Relaxed structures: P63/mmc Hf2S(0001) on P63/mmc Ti(0001)

3 cells of Hf2S(0001) on 4 of Ti(0001), with [01-10] along [11-20]; the film is strained by +0.5% and +0.5% in the plane and −0.4% along its normal. The learned potential PET-MAD placed the film on the substrate, for up to three pairs of terminations. DFT then relaxed up to 6 Å on each side of the interface, with the rest of the substrate held and the rest of the film rigid, and the same atoms of each slab alone.

The interface (12 Hf, 6 S and 20 Ti atoms), relaxed in r2SCAN+rVV10:
38
Lattice="5.86 0 0 -2.93 5.0749 0 0 0 34.56" pbc="T T F"
Ti 1.456 0.847 6.557
Ti 4.386 0.847 6.557
Ti -0.009 3.385 6.557
Ti 2.921 3.385 6.557
Ti 0 1.69 8.728
Ti 2.93 1.69 8.728
Ti -1.465 4.228 8.728
Ti 1.465 4.228 8.728
Ti 1.465 0.846 11.087
Ti 4.395 0.846 11.087
Ti 0 3.383 11.087
Ti 2.93 3.383 11.087
Ti -0.035 1.685 13.429
Ti 2.939 1.662 13.435
Ti -1.474 4.213 13.362
Ti 1.489 4.255 13.434
Ti 1.378 0.792 15.584
Ti 2.998 3.312 15.606
Ti 0.022 3.444 15.583
Ti 4.389 0.85 15.884
Hf 2.243 0.879 18.235
Hf -0.425 2.712 18.233
Hf 2.499 4.099 18.24
Hf 4.368 0.869 20.507
Hf 1.437 2.56 20.629
Hf -1.491 4.251 20.624
S 0.439 0.868 22.336
S 3.404 2.541 22.336
S 0.473 4.272 22.336
Hf 4.368 0.868 24.085
Hf 1.438 2.559 24.085
Hf -1.492 4.251 24.085
Hf 2.414 0.864 26.491
Hf -0.516 2.556 26.491
Hf 2.414 4.247 26.491
S 0.457 0.865 28.016
S 3.388 2.557 28.016
S 0.457 4.248 28.016

The strained slab of P63/mmc Hf2S(0001) alone (12 Hf and 6 S atoms), relaxed in r2SCAN+rVV10:
18
Lattice="5.86 0 0 -2.93 5.0749 0 0 0 23.04" pbc="T T F"
Hf 2.238 1.184 6.638
Hf -0.692 2.876 6.638
Hf 2.238 4.568 6.638
Hf 4.19 1.183 8.954
Hf 1.26 2.875 8.954
Hf -1.67 4.566 8.954
S 0.283 1.184 10.719
S 3.213 2.875 10.719
S 0.283 4.567 10.719
Hf 4.189 1.183 12.47
Hf 1.259 2.875 12.47
Hf -1.671 4.566 12.47
Hf 2.235 1.18 14.875
Hf -0.695 2.871 14.875
Hf 2.235 4.563 14.875
S 0.279 1.181 16.401
S 3.209 2.872 16.401
S 0.279 4.564 16.401

The interface (12 Hf, 6 S and 20 Ti atoms), relaxed in r2SCAN+rVV10:
38
Lattice="5.86 0 0 -2.93 5.0749 0 0 0 34.56" pbc="T T F"
Ti 1.456 0.847 6.808
Ti 4.386 0.847 6.808
Ti -0.009 3.385 6.808
Ti 2.921 3.385 6.808
Ti 0 1.69 8.979
Ti 2.93 1.69 8.979
Ti -1.465 4.228 8.979
Ti 1.465 4.228 8.979
Ti 1.465 0.846 11.339
Ti 4.395 0.846 11.339
Ti 0 3.383 11.339
Ti 2.93 3.383 11.339
Ti 2.888 1.638 13.62
Ti -1.41 4.209 13.635
Ti 1.447 4.288 13.623
Ti 0.005 1.694 13.695
Ti 2.912 3.361 15.712
Ti 1.394 0.763 15.99
Ti 4.364 0.957 15.982
Ti 0.121 3.358 15.985
S 2.941 0.008 17.838
S 0.011 1.698 17.864
S 2.952 3.406 18.056
Hf 1.006 0.032 19.623
Hf 3.928 1.683 19.616
Hf 0.971 3.398 19.614
Hf 4.897 0.008 21.955
Hf 1.968 1.706 21.955
Hf -0.965 3.392 21.955
S 2.944 0.012 23.721
S 0.014 1.703 23.721
S 2.944 3.395 23.721
Hf 4.897 0.011 25.481
Hf 1.967 1.703 25.481
Hf -0.963 3.394 25.481
Hf 0.989 0.007 27.776
Hf 3.919 1.698 27.776
Hf 0.989 3.39 27.776

The strained slab of P63/mmc Hf2S(0001) alone (12 Hf and 6 S atoms), relaxed in r2SCAN+rVV10:
18
Lattice="5.86 0 0 -2.93 5.0749 0 0 0 23.04" pbc="T T F"
S 2.94 0.001 6.612
S 0.01 1.693 6.612
S 2.94 3.384 6.612
Hf 0.987 0.002 8.13
Hf 3.917 1.694 8.129
Hf 0.988 3.385 8.13
Hf 4.895 0.003 10.607
Hf 1.965 1.695 10.607
Hf -0.965 3.386 10.607
S 2.942 0.003 12.348
S 0.012 1.695 12.348
S 2.942 3.386 12.348
Hf 4.895 0.003 14.107
Hf 1.965 1.694 14.107
Hf -0.965 3.386 14.107
Hf 3.917 1.69 16.402
Hf 0.987 3.382 16.402
Hf -1.943 5.073 16.402
